Relaxed structures: P31c Si3N4(10-10) on F-43m GaN(110)

1 cell of Si3N4(10-10) on 3 of GaN(110), with [0001] along [1-1-2]; the film is strained by +0.6% and −1.9% in the plane and +0.4% along its normal. The learned potential PET-MAD placed the film on the substrate, for up to three pairs of terminations. DFT then relaxed up to 6 Å on each side of the interface, with the rest of the substrate held and the rest of the film rigid, and the same atoms of each slab alone.

The strained slab of P31c Si3N4(10-10) alone (48 N and 36 Si atoms), relaxed in r2SCAN+rVV10:
84
Lattice="3.1795 4.4965 0 -6.359 4.4965 0 0 0 32" pbc="T T F"
Si 1.508 5.338 6.504
N 0.829 3.828 6.661
N -3.57 6.263 6.796
N -0.205 1.341 6.99
N 0.12 6.16 7.016
Si 1.305 2.255 7.16
N -1.984 4.199 7.36
Si -0.428 4.61 7.632
Si -3.108 5.363 8.104
Si -2.747 2.917 8.152
Si -0.355 1.276 8.805
N -3.957 3.926 8.817
N 1.119 2.07 8.965
N -1.699 2.179 9.329
N 2.769 4.181 9.328
N -0.046 4.459 9.313
N -2.227 6.161 9.43
Si -2.106 7.878 9.755
Si 1.276 3.507 9.856
Si -1.148 5.209 10.389
Si -1.928 2.366 11.009
N -1.861 4.034 11.419
N -0.287 6.274 11.432
N -2.13 8.232 11.477
N 1.396 3.5 11.577
N -0.645 1.595 11.893
Si 2.769 4.405 12.166
Si -1.204 7.215 12.536
Si 0.387 2.718 12.727
Si -2 4.405 13.1
N -2.237 6.092 13.371
N -3.385 3.53 13.681
N -0.531 3.763 13.754
N -5.06 6.288 13.879
N -3.436 8.511 13.852
Si -3.497 6.844 14.294
Si 0.434 0.691 14.886
Si -0.551 3.377 15.44
Si -3.516 3.478 15.409
N -0.753 1.669 15.69
N -2.021 4.136 15.971
N -4.843 4.418 16.001
N -0.43 6.384 16.03
N -3.255 6.667 16
N 0.836 3.916 16.311
Si 1.04 5.625 16.559
Si -1.927 5.727 16.591
Si 2.023 2.94 17.115
Si -5.085 4.595 17.706
N -5.026 6.262 18.149
N -3.471 8.538 18.121
N -2.123 1.516 18.244
N -1.795 5.782 18.318
N -3.825 3.843 18.628
Si -0.411 6.653 18.902
Si 1.975 4.967 19.271
Si -2.792 4.966 19.463
Si 1.179 2.156 19.835
N 0.942 3.843 20.106
N -0.205 1.282 20.416
N -3.711 6.011 20.489
N -1.875 4.029 20.557
N -0.273 6.284 20.578
Si -0.339 4.616 20.984
Si -2.738 2.968 21.597
Si -0.321 1.271 22.132
Si -3.697 5.641 22.218
N -3.835 3.921 22.531
N 1.178 1.944 22.654
N -1.64 2.222 22.678
N -0.11 4.437 22.664
N 2.704 4.328 23.011
Si 1.239 3.538 23.175
N -2.373 6.18 23.169
Si -1.161 5.178 23.837
Si -1.521 7.621 23.874
Si -2.028 2.381 24.353
N -0.402 6.459 24.627
Si 2.898 4.526 24.819
N 1.377 3.612 24.987
N -1.481 3.933 24.98
N -5.156 4.044 25.168
N -0.777 1.595 25.322
Si -0.092 3.113 25.492

The interface (36 Ga, 84 N and 36 Si atoms), relaxed in r2SCAN+rVV10:
156
Lattice="3.1795 4.4965 0 -6.359 4.4965 0 0 0 51.84" pbc="T T F"
N -3.177 3.362 6.577
N 0.003 3.362 6.577
N -3.177 7.858 6.577
Ga -1.588 2.466 6.806
Ga 1.592 2.466 6.806
Ga -1.588 6.962 6.806
Ga 0.002 0.015 8.135
Ga -3.177 4.512 8.135
Ga 0.002 4.512 8.135
N -4.768 5.612 8.175
N -1.588 5.612 8.175
N 1.591 5.612 8.175
Ga -1.589 2.258 9.787
Ga 1.591 2.258 9.787
N -3.179 3.382 9.76
N 0.001 3.382 9.76
Ga -1.589 6.754 9.787
N -3.179 7.878 9.76
Ga 0 0 11.353
N -1.59 1.124 11.353
Ga -3.179 4.497 11.353
Ga 0 4.497 11.353
N -4.769 5.621 11.353
N -1.59 5.621 11.353
Ga -1.59 2.248 12.943
Ga 1.59 2.248 12.943
N -3.179 3.372 12.943
N 0 3.372 12.943
Ga -1.59 6.745 12.943
N -3.179 7.869 12.943
Ga 0 0 14.533
N -1.59 1.124 14.533
Ga -3.179 4.497 14.533
Ga 0 4.497 14.533
N -4.769 5.621 14.533
N -1.59 5.621 14.533
Ga -1.59 2.248 16.122
Ga 1.59 2.248 16.122
N -3.179 3.372 16.122
N 0 3.372 16.122
Ga -1.59 6.745 16.122
N -3.179 7.869 16.122
Ga 0 0 17.712
N -1.59 1.124 17.712
Ga -3.179 4.497 17.712
Ga 0 4.497 17.712
N -4.769 5.621 17.712
N -1.59 5.621 17.712
Ga -1.59 2.234 19.303
Ga 1.589 2.263 19.282
N -3.178 3.359 19.28
N -0.013 3.368 19.279
Ga -1.59 6.736 19.339
N -3.171 7.868 19.3
Ga -3.188 4.493 20.849
Ga -6.323 4.506 20.875
Ga -0.034 4.486 20.867
N -4.755 5.642 20.86
N 1.585 5.571 20.878
N -1.607 5.63 20.986
Ga 1.589 2.327 22.409
N -3.19 3.337 22.378
N -0.063 3.333 22.387
Ga -1.63 2.18 22.468
N -3.125 7.883 22.479
Ga -1.567 6.716 22.677
Ga -3.189 4.51 23.909
Ga 3.127 4.472 24.024
N -4.64 5.807 23.978
Ga -0.108 4.305 24.081
N 1.433 5.453 24.093
N -1.632 5.438 24.505
N -3.182 3.079 25.134
N -0.257 2.809 25.188
Si -1.807 2.148 25.458
Si 0.993 1.687 25.573
N -5.768 4.48 25.767
Si -4.331 3.662 26.23
Si -1.8 5.338 26.512
N -3.341 4.804 27.058
N -1.644 1.896 27.182
N 1.272 2.279 27.17
N -1.703 6.897 27.164
N -0.535 4.547 27.436
Si -0.275 2.855 27.733
Si -4.238 5.709 28.224
Si 0.494 5.648 28.338
Si -1.866 7.343 28.815
N -5.267 4.551 29.034
N -3.264 6.507 29.372
N -0.391 6.692 29.414
N -0.133 2.469 29.455
N 1.413 4.727 29.505
Si -0.205 0.801 29.931
Si 0.554 3.628 30.524
Si -0.427 6.318 31.096
Si -3.392 6.418 31.065
N -0.629 4.61 31.346
N -1.897 7.077 31.627
N 0.049 0.615 31.656
N 1.64 2.862 31.657
N -3.486 4.828 31.686
N -2.219 2.36 31.967
Si -2.016 4.069 32.215
Si -4.983 4.171 32.247
Si -1.033 1.384 32.771
Si 1.397 3.039 33.362
N -0.167 2.485 33.777
N 1.458 4.706 33.806
N -1.999 4.456 33.901
N -4.851 4.226 33.974
N -3.701 6.784 34.285
Si -3.466 5.097 34.558
Si -1.08 3.411 34.927
Si -2.668 7.906 35.119
Si 1.303 5.097 35.491
N -2.114 2.287 35.762
N -0.081 4.223 36.072
N 2.772 4.455 36.145
N -3.312 4.706 36.243
N -1.756 6.98 36.271
Si -3.373 3.039 36.685
Si -2.622 5.88 37.278
Si 2.752 4.07 37.831
Si -0.213 4.17 37.8
N -3.808 6.858 38.081
N -0.306 2.579 38.421
N -3.131 2.863 38.392
N 1.283 4.829 38.362
N -1.539 5.111 38.392
N -5.399 4.609 38.702
Si 1.163 1.82 38.951
Si -1.803 1.923 38.982
Si -4.213 3.632 39.506
Si -1.736 5.318 40.104
N -3.318 4.752 40.468
N 1.155 2.22 40.616
N -1.694 6.98 40.57
N -1.716 1.995 40.721
N -0.456 4.596 41.011
Si -0.329 2.903 41.223
Si -4.254 5.661 41.58
Si 0.588 5.641 42
Si -1.867 7.351 42.256
N -5.236 4.561 42.503
N -3.28 6.465 42.72
N -0.336 2.612 42.87
N -0.505 6.577 43.043
N 1.6 4.693 43.185
Si -0.026 1.016 43.416
Si 0.498 3.539 44.086
Si -3.641 6.352 44.387
Si -0.988 5.883 44.589
N 1.065 1.886 44.691
N -0.418 4.458 45.096
N -2.32 6.613 45.277

The strained slab of P31c Si3N4(10-10) alone (48 N and 36 Si atoms), relaxed in r2SCAN+rVV10:
84
Lattice="3.1795 4.4965 0 -6.359 4.4965 0 0 0 33.6" pbc="T T F"
N -0.73 2.065 6.536
N -5.15 4.454 6.702
N -0.527 6.376 7.138
Si 0.6 1.352 7.234
Si -2.053 1.843 7.431
Si -4.268 3.53 7.738
Si -1.612 5.507 8.395
N -3.166 4.689 8.635
N 1.079 2.061 8.77
N -1.936 7.103 8.948
N -1.69 1.976 9.097
N -0.452 4.553 9.3
Si -0.271 2.849 9.568
Si -4.181 5.632 9.821
Si 0.517 5.659 10.236
Si -1.923 7.39 10.598
N -5.225 4.587 10.809
N -3.311 6.48 11.1
N -0.447 6.695 11.204
N -0.091 2.484 11.253
N 1.456 4.751 11.349
Si -0.142 0.822 11.718
Si 0.575 3.633 12.324
Si -3.399 6.399 12.841
Si -0.434 6.299 12.872
N -0.636 4.591 13.122
N 0.042 0.596 13.433
N 1.633 2.843 13.433
N -1.904 7.058 13.403
N -3.493 4.809 13.462
N -2.226 2.341 13.743
Si -2.023 4.05 13.992
Si -4.99 4.152 14.023
Si -1.04 1.365 14.547
Si 1.391 3.02 15.139
N -0.174 2.466 15.553
N 1.451 4.687 15.582
N -2.006 4.437 15.677
N -4.857 4.207 15.75
N -3.708 6.765 16.061
Si -3.473 5.078 16.334
Si -1.087 3.392 16.703
Si -2.675 7.887 16.895
Si 1.296 5.078 17.267
N -2.12 2.268 17.539
N -0.088 4.204 17.848
N 2.766 4.436 17.921
N -3.319 4.687 18.02
N -1.763 6.961 18.047
Si -3.38 3.02 18.461
Si -2.629 5.861 19.054
Si 2.746 4.051 19.607
Si -0.22 4.151 19.576
N -3.815 6.839 19.857
N 1.276 4.809 20.139
N -0.313 2.56 20.197
N -3.137 2.844 20.168
N -1.546 5.092 20.168
N -5.406 4.59 20.478
Si 1.157 1.801 20.727
Si -1.81 1.904 20.758
Si -4.219 3.613 21.282
Si -1.743 5.299 21.88
N -3.325 4.733 22.244
N -1.701 6.961 22.346
N 1.148 2.201 22.392
N -1.722 1.976 22.497
N -0.463 4.577 22.787
Si -0.336 2.884 22.999
Si -4.261 5.642 23.356
Si 0.582 5.622 23.776
Si -1.874 7.332 24.032
N -5.242 4.542 24.279
N -3.287 6.446 24.496
N -0.342 2.593 24.646
N -0.512 6.558 24.819
N 1.593 4.674 24.961
Si -0.033 0.997 25.192
Si 0.491 3.52 25.863
Si -3.648 6.333 26.163
Si -0.995 5.864 26.365
N 1.058 1.867 26.468
N -0.425 4.439 26.872
N -2.327 6.594 27.054
